Relaxed structures from a DFT study of one Mg atom on free-standing monolayer 1H-WSe2 with a vacancy of one W and all its six Se neighbours

They can include metastable forms and reference structures, such as a clean host or a free molecule. Learned potentials proposed many of the starting structures, and made any amorphous part.

A slab (MgSe48W26), relaxed in r2SCAN+rVV10:
75
Lattice="14.8463 8.5715 0 -14.8463 8.5715 0 0 0 17" pbc="T T F"
Se -8.198 4.733 6.849
Se -1.583 4.713 6.814
Se 1.581 4.712 6.814
Se 8.196 4.733 6.849
Se -9.976 7.586 6.813
Se -6.6 7.592 6.844
Se -3.276 7.632 6.844
Se 3.274 7.632 6.844
Se 6.599 7.592 6.844
Se 9.974 7.585 6.814
Se -0.001 7.679 6.849
Se -4.973 10.491 6.844
Se 4.971 10.491 6.844
Se -3.291 13.418 6.814
Se 3.289 13.417 6.813
Se -2.867 1.655 6.868
Se 2.864 1.655 6.867
Se -4.851 4.664 6.86
Se 4.849 4.664 6.86
Se -8.384 10.44 6.86
Se 8.382 10.44 6.86
Se -1.615 10.612 6.86
Se 1.613 10.611 6.86
Se -0.001 13.834 6.868
Mg -0.001 0 8.492
W -4.721 2.725 8.499
W 4.718 2.725 8.499
W -1.301 2.903 8.499
W 1.299 2.902 8.499
W -9.894 5.712 8.5
W -6.534 5.672 8.5
W -3.239 5.69 8.5
W -0.001 5.72 8.5
W 3.237 5.689 8.5
W 6.532 5.672 8.5
W 9.892 5.712 8.5
W -11.684 8.247 8.499
W 11.682 8.247 8.499
W -8.302 8.531 8.5
W 8.3 8.531 8.5
W -4.95 8.572 8.5
W -1.647 8.65 8.5
W 1.645 8.65 8.5
W 4.948 8.572 8.5
W -6.669 11.393 8.5
W 6.667 11.393 8.5
W -3.309 11.495 8.5
W 3.307 11.495 8.5
W -0.001 11.693 8.499
W -1.864 14.566 8.499
W 1.863 14.566 8.499
Se -2.866 1.655 10.13
Se 2.864 1.654 10.13
Se -4.851 4.663 10.139
Se 4.849 4.663 10.139
Se -8.384 10.44 10.139
Se 8.382 10.44 10.139
Se -1.614 10.612 10.139
Se 1.613 10.612 10.139
Se -0.001 13.834 10.13
Se -8.197 4.733 10.151
Se -1.583 4.712 10.186
Se 1.581 4.711 10.186
Se 8.196 4.733 10.151
Se -9.977 7.586 10.186
Se -6.6 7.592 10.156
Se -3.276 7.632 10.156
Se 3.275 7.632 10.156
Se 6.598 7.592 10.156
Se 9.975 7.586 10.187
Se -0.001 7.679 10.151
Se -4.973 10.491 10.156
Se 4.971 10.491 10.156
Se -3.29 13.418 10.187
Se 3.288 13.418 10.186

A slab (MgSe48W26), relaxed in r2SCAN+rVV10:
75
Lattice="14.8463 8.5715 0 -14.8463 8.5715 0 0 0 17" pbc="T T F"
Se -8.205 4.745 6.843
Se -1.601 4.677 6.834
Se 1.599 4.677 6.834
Se 8.203 4.745 6.843
Se -9.986 7.599 6.815
Se -6.605 7.601 6.845
Se -3.276 7.629 6.844
Se 3.274 7.629 6.844
Se 6.603 7.601 6.845
Se 9.984 7.6 6.815
Se -4.965 10.491 6.845
Se 4.963 10.491 6.845
Se -3.302 13.414 6.809
Se 3.3 13.414 6.809
Se -4.869 4.681 6.859
Se 4.867 4.68 6.859
Se -0.001 7.648 6.852
Se -11.887 10.261 6.869
Se 11.885 10.261 6.869
Se -8.351 10.45 6.852
Se 8.349 10.45 6.852
Se -1.611 10.605 6.862
Se 1.609 10.605 6.862
Se -0.001 13.846 6.879
W -1.383 2.822 8.501
W 1.381 2.822 8.501
W -9.886 5.722 8.5
W -6.547 5.682 8.5
W -3.246 5.692 8.501
W -0.001 5.687 8.501
W 3.244 5.692 8.501
W 6.545 5.682 8.5
W 9.884 5.722 8.5
W -11.701 8.25 8.5
W 11.7 8.251 8.5
W -8.3 8.547 8.5
W 8.298 8.547 8.5
W -4.948 8.571 8.5
W -1.642 8.637 8.5
W 1.641 8.637 8.5
W 4.946 8.57 8.5
W -10.069 11.315 8.5
W 10.067 11.316 8.5
W -6.656 11.408 8.5
W 6.654 11.408 8.5
W -3.303 11.492 8.5
W 3.301 11.492 8.5
W -0.001 11.693 8.5
W -1.887 14.554 8.5
W 1.886 14.554 8.5
Mg -0.004 17.079 8.497
Se -4.87 4.681 10.142
Se 4.868 4.68 10.142
Se -0.001 7.649 10.15
Se -11.887 10.26 10.132
Se 11.884 10.261 10.132
Se -8.351 10.45 10.148
Se 8.349 10.45 10.148
Se -1.611 10.606 10.139
Se 1.609 10.605 10.139
Se -0.001 13.846 10.121
Se -8.205 4.745 10.157
Se -1.602 4.678 10.168
Se 1.6 4.678 10.168
Se 8.203 4.745 10.157
Se -9.986 7.599 10.185
Se -6.605 7.601 10.156
Se -3.276 7.63 10.157
Se 3.274 7.629 10.157
Se 6.604 7.601 10.156
Se 9.984 7.599 10.184
Se -4.965 10.491 10.155
Se 4.963 10.491 10.155
Se -3.302 13.415 10.191
Se 3.3 13.414 10.191
